Relaxed structures: Mg2RhAl3

One point defect at a time was put into Mg2RhAl3: Mg vacancy; Mg-on-Rh antisite; Al-on-Rh antisite. The perfect cell has 36 atoms. Its lattice was held, and the atoms relaxed.

A neutral Mg vacancy in Mg2RhAl3 (P63/mmc), 36-atom cell, relaxed in r2SCAN:
{"group": "P31m", "cell": {"a": 9.086, "c": 8.398}, "sites": [["Al", "3c", 0, 0.4985, 0.7456], ["Al", "3c", 0, 0.8324, 0.2367], ["Al", "6d", 0.1638, 0.829, 0.7555], ["Al", "6d", 0.1647, 0.6663, 0.2532], ["Mg", "1a", 0, 0, 0.553], ["Mg", "2b", "1/3", "2/3", 0.558], ["Mg", "2b", "1/3", "2/3", 0.9455], ["Mg", "3c", 0, 0.3273, 0.4436], ["Mg", "3c", 0, 0.3288, 0.0547], ["Rh", "3c", 0, 0.6504, 0.0002], ["Rh", "3c", 0, 0.6744, 0.5008]]}

A neutral Mg vacancy in Mg2RhAl3 (P63/mmc), 36-atom cell, relaxed in PBEsol:
{"group": "P31m", "cell": {"a": 9.088, "c": 8.37}, "sites": [["Al", "3c", 0, 0.4985, 0.7444], ["Al", "3c", 0, 0.8326, 0.2351], ["Al", "6d", 0.1637, 0.8298, 0.756], ["Al", "6d", 0.1648, 0.666, 0.2538], ["Mg", "1a", 0, 0, 0.5547], ["Mg", "2b", "1/3", "2/3", 0.5586], ["Mg", "2b", "1/3", "2/3", 0.9454], ["Mg", "3c", 0, 0.3262, 0.4431], ["Mg", "3c", 0, 0.3289, 0.0549], ["Rh", "3c", 0, 0.6489, 0.0003], ["Rh", "3c", 0, 0.675, 0.5006]]}

A neutral Mg-on-Rh antisite in Mg2RhAl3 (P63/mmc), 36-atom cell, relaxed in r2SCAN:
{"group": "P-31m", "cell": {"a": 9.086, "c": 8.398}, "sites": [["Al", "6k", 0, 0.1692, 0.2657], ["Al", "12l", 0.1677, 0.5018, 0.2491], ["Mg", "1a", 0, 0, 0], ["Mg", "6k", 0, 0.3377, 0.5584], ["Mg", "6k", 0, 0.3414, 0.942], ["Rh", "1b", 0, 0, 0.5], ["Rh", "2c", "1/3", "2/3", 0], ["Rh", "2d", "1/3", "2/3", 0.5]]}

A neutral Mg-on-Rh antisite in Mg2RhAl3 (P63/mmc), 36-atom cell, relaxed in PBEsol:
{"group": "P-31m", "cell": {"a": 9.088, "c": 8.37}, "sites": [["Al", "6k", 0, 0.1696, 0.2657], ["Al", "12l", 0.1675, 0.5016, 0.2492], ["Mg", "1a", 0, 0, 0], ["Mg", "6k", 0, 0.3377, 0.5588], ["Mg", "6k", 0, 0.3415, 0.9415], ["Rh", "1b", 0, 0, 0.5], ["Rh", "2c", "1/3", "2/3", 0], ["Rh", "2d", "1/3", "2/3", 0.5]]}

A neutral Al-on-Rh antisite in Mg2RhAl3 (P63/mmc), 36-atom cell, relaxed in r2SCAN:
{"group": "P-31m", "cell": {"a": 9.086, "c": 8.398}, "sites": [["Al", "1a", 0, 0, 0], ["Al", "6k", 0, 0.1682, 0.2618], ["Al", "12l", 0.1678, 0.5011, 0.2493], ["Mg", "6k", 0, 0.3371, 0.5589], ["Mg", "6k", 0, 0.3406, 0.9418], ["Rh", "1b", 0, 0, 0.5], ["Rh", "2c", "1/3", "2/3", 0], ["Rh", "2d", "1/3", "2/3", 0.5]]}

A neutral Al-on-Rh antisite in Mg2RhAl3 (P63/mmc), 36-atom cell, relaxed in PBEsol:
{"group": "P-31m", "cell": {"a": 9.088, "c": 8.37}, "sites": [["Al", "1a", 0, 0, 0], ["Al", "6k", 0, 0.1684, 0.2619], ["Al", "12l", 0.1677, 0.501, 0.2493], ["Mg", "6k", 0, 0.3371, 0.5592], ["Mg", "6k", 0, 0.3408, 0.9415], ["Rh", "1b", 0, 0, 0.5], ["Rh", "2c", "1/3", "2/3", 0], ["Rh", "2d", "1/3", "2/3", 0.5]]}
